Relaxed crystal structures

MnMo2O4 (Fd-3m), relaxed in r2SCAN+U+rVV10:
{"group": "Fd-3m", "origin": 2, "cell": {"a": 8.867}, "sites": [["Mn", "8a", 0.125, 0.125, 0.125], ["Mo", "16d", 0.5, 0.5, 0.5], ["O", "32e", 0.259, 0.259, 0.259]]}

MnMo2O4 (I41/amd), relaxed in r2SCAN+U+rVV10:
{"group": "I4_1/amd", "origin": 2, "cell": {"a": 6.29, "c": 8.809}, "sites": [["Mn", "4a", 0, 0.75, 0.125], ["Mo", "8d", 0, 0, 0.5], ["O", "16h", 0, 0.4804, 0.2573]]}

MnO (P42/mnm), relaxed in r2SCAN+U+rVV10:
{"group": "P4_2/mnm", "cell": {"a": 5.716, "c": 3.371}, "sites": [["Mn", "4f", 0.18, 0.18, 0], ["O", "4g", 0.183, 0.817, 0]]}

MnO (P63/mmc), relaxed in r2SCAN+U+rVV10:
{"group": "P6_3/mmc", "cell": {"a": 3.101, "c": 15.684}, "sites": [["Mn", "2a", 0, 0, 0], ["Mn", "4f", "2/3", "1/3", 0.1648], ["O", "4f", "1/3", "2/3", 0.0824], ["O", "2b", 0, 0, 0.25]]}

Mn2MoO4 (C2/c), relaxed in r2SCAN+U+rVV10:
{"group": "C2/c", "cell": {"a": 8.377, "b": 8.753, "c": 6.089, "beta": 132.39}, "sites": [["Mn", "4e", 0, 0.1198, 0.25], ["Mn", "4c", 0.25, 0.25, 0], ["Mo", "4b", 0, 0.5, 0], ["O", "8f", 0.9797, 0.2588, 0.5002], ["O", "8f", 0.7617, 0.4756, 0.5297]]}
